Relaxed surfaces of YTe3 (Cmcm)

Miller indices refer to the conventional cell with roughly a = 4.3 Å, b = 26.4 Å, c = 4.3 Å. A slab's termination, or an adsorbate's site, needn't be the most stable one. Unless it was free, the lattice is the bulk crystal's, which may come from another functional.

A (010) slab (6 Te and 2 Y atoms), relaxed in RPBE:
8
Lattice="4.331 0 0 0 4.3164 0 0 0 24.3899" pbc="T T F"
Te 1.083 0 7.528
Te 3.248 2.158 7.528
Y 3.248 0 10.086
Te 1.083 2.158 11.046
Te 3.248 0 13.344
Y 1.083 2.158 14.304
Te 1.083 0 16.862
Te 3.248 2.158 16.862

A (010) slab with C added as an adsorbate (1 C, 12 Te and 4 Y atoms), relaxed in RPBE with the first 10 atoms held:
17
Lattice="4.331 4.3164 0 -4.331 4.3164 0 0 0 24.3899" pbc="T T F"
Te -1.083 2.158 6.278
Te -3.248 4.316 6.278
Te 1.083 4.316 6.278
Te -1.083 6.475 6.278
Y -1.083 4.316 8.836
Y 3.248 4.316 8.836
Te 1.083 2.158 9.796
Te 1.083 6.475 9.796
Te -1.083 4.316 12.094
Te 3.248 4.316 12.094
Y 1.069 2.254 13.01
Y 1.069 6.379 13.01
Te -2.672 4.316 15.047
Te 0.838 4.316 15.698
Te -1.093 1.801 16.127
Te -1.093 6.832 16.127
C 4.256 4.316 16.209

A (010) slab with C added as an adsorbate (1 C, 12 Te and 4 Y atoms), relaxed in RPBE with the first 10 atoms held:
17
Lattice="4.331 4.3164 0 -4.331 4.3164 0 0 0 24.3899" pbc="T T F"
Te -1.083 2.158 6.278
Te -3.248 4.316 6.278
Te 1.083 4.316 6.278
Te -1.083 6.475 6.278
Y -1.083 4.316 8.836
Y 3.248 4.316 8.836
Te 1.083 2.158 9.796
Te 1.083 6.475 9.796
Te -1.083 4.316 12.094
Te 3.248 4.316 12.094
Y 1.108 2.158 12.987
Y 1.056 6.475 13.12
C -1.968 6.475 15.02
Te -1.186 2.158 15.635
Te 1.194 4.036 15.603
Te -3.137 4.597 15.603
Te -0.471 6.475 16.514

A (010) slab with O added as an adsorbate (1 O, 12 Te and 4 Y atoms), relaxed in RPBE with the first 10 atoms held:
17
Lattice="4.331 4.3164 0 -4.331 4.3164 0 0 0 24.3899" pbc="T T F"
Te -1.083 2.158 6.278
Te -3.248 4.316 6.278
Te 1.083 4.316 6.278
Te -1.083 6.475 6.278
Y -1.083 4.316 8.836
Y 3.248 4.316 8.836
Te 1.083 2.158 9.796
Te 1.083 6.475 9.796
Te -1.083 4.316 12.094
Te 3.248 4.316 12.094
Y 0.999 2.202 12.959
Y 1.183 6.422 13.081
Te -1.064 5.928 15.288
Te -0.99 1.914 15.586
Te 1.22 4.001 15.553
Te -3.239 3.985 16.147
O -0.364 6.968 16.857

A (010) slab with O added as an adsorbate (1 O, 12 Te and 4 Y atoms), relaxed in RPBE with the first 10 atoms held:
17
Lattice="4.331 4.3164 0 -4.331 4.3164 0 0 0 24.3899" pbc="T T F"
Te -1.083 2.158 6.278
Te -3.248 4.316 6.278
Te 1.083 4.316 6.278
Te -1.083 6.475 6.278
Y -1.083 4.316 8.836
Y 3.248 4.316 8.836
Te 1.083 2.158 9.796
Te 1.083 6.475 9.796
Te -1.083 4.316 12.094
Te 3.248 4.316 12.094
Y 0.963 2.158 13.014
Y 1.203 6.475 13.014
Te -1.083 2.158 15.583
Te -3.248 4.316 15.57
Te 1.083 4.316 15.57
Te -1.083 6.475 16.19
O -1.083 6.475 18.017

A (010) slab (12 Te and 4 Y atoms), relaxed in RPBE with the first 10 atoms held:
16
Lattice="4.331 4.3164 0 -4.331 4.3164 0 0 0 24.3899" pbc="T T F"
Te -1.083 2.158 6.278
Te -3.248 4.316 6.278
Te 1.083 4.316 6.278
Te -1.083 6.475 6.278
Y -1.083 4.316 8.836
Y 3.248 4.316 8.836
Te 1.083 2.158 9.796
Te 1.083 6.475 9.796
Te -1.083 4.316 12.094
Te 3.248 4.316 12.094
Y 1.083 2.157 13.047
Y 1.082 6.472 13.05
Te -1.081 2.135 15.626
Te -3.245 4.289 15.632
Te 1.081 4.295 15.622
Te -1.085 6.449 15.622
